Relaxed surfaces of WN2 (P6422)

Miller indices refer to the conventional cell with roughly a = 5.9 Å, c = 6.5 Å. A slab's termination, or an adsorbate's site, needn't be the most stable one. Unless it was free, the lattice is the bulk crystal's, which may come from another functional.

A (10-10) slab (18 N and 9 W atoms), relaxed in r2SCAN with the first 9 atoms held:
27
Lattice="5.8071 0 0 0 6.3914 0 0 0 28.7653" pbc="T T F"
N 2.904 5.326 12.399
W 1.452 0 12.79
W 4.355 4.261 12.79
N 0 5.326 13.18
N 1.839 1.065 14.242
N 3.968 3.196 14.242
W 2.904 2.13 15.304
N 3.968 1.065 16.366
N 1.839 3.196 16.366
N 0 5.326 6.84
W 1.228 4.596 8.015
W 4.579 6.056 8.015
N 2.904 5.326 8.078
N 4.798 1.069 9.169
N 1.01 3.192 9.169
W 0 2.13 10.283
N 1.078 1.075 11.341
N 4.73 3.186 11.341
N 0 5.326 17.443
W 4.352 0.002 17.815
W 1.455 4.258 17.815
N 2.904 5.326 18.172
N 4.674 1.042 19.323
N 1.134 3.219 19.323
W 0 2.13 20.241
N 0.357 1.65 22.206
N 5.45 2.611 22.206

A (11-23) slab (36 N and 18 W atoms), relaxed in r2SCAN with the first 24 atoms held:
54
Lattice="10.0582 0 0 5.0291 10.8039 0 0 0 24.4165" pbc="T T F"
W 12.573 6.212 10.176
N 7.153 8.013 10.176
N 12.963 8.013 10.176
W 12.573 9.813 10.176
N 6.091 3.553 10.805
N 14.025 10.756 10.805
W 10.058 1.44 11.035
N 8.996 2.928 11.264
N 11.12 10.131 11.264
W 7.544 3.871 11.893
N 7.934 5.672 11.893
N 12.182 5.672 11.893
W 7.544 7.472 11.893
N 1.062 1.212 12.523
N 8.996 8.415 12.523
W 10.058 9.903 12.752
N 3.967 0.587 12.982
N 6.091 7.79 12.982
W 2.515 1.53 13.611
N 2.905 3.331 13.611
N 7.153 3.331 13.611
W 2.515 5.131 13.611
N 3.967 6.074 14.241
N 11.12 9.675 14.241
N 7.466 10.413 7.904
W 9.56 6.198 8.109
N 9.367 7.994 8.166
N 7.92 5.22 8.275
N 6.842 4.686 8.397
N 4.238 2.468 8.641
N 12.163 10.332 8.589
W 2.937 1.09 8.995
W 8.152 9.141 9.065
W 5.237 3.936 9.227
N 10.968 5.819 9.182
N 3.999 5.26 9.582
N 1.364 1.677 9.72
N 8.71 10.593 10.093
W 5.155 7.519 14.517
N 11.039 5.179 14.73
N 14.161 8.924 14.745
N 8.53 1.123 14.794
W 7.421 2.453 15.191
W 12.81 10.172 15.156
W 4.529 0.229 15.339
N 2.837 1.051 15.376
N 5.803 1.49 15.774
N 6.555 7.704 15.857
N 8.547 3.723 16.07
W 9.876 4.98 16.123
N 9.091 9.621 16.456
N 9.176 6.61 16.55
W 8.097 8.067 16.727
N 12.587 10.002 16.823
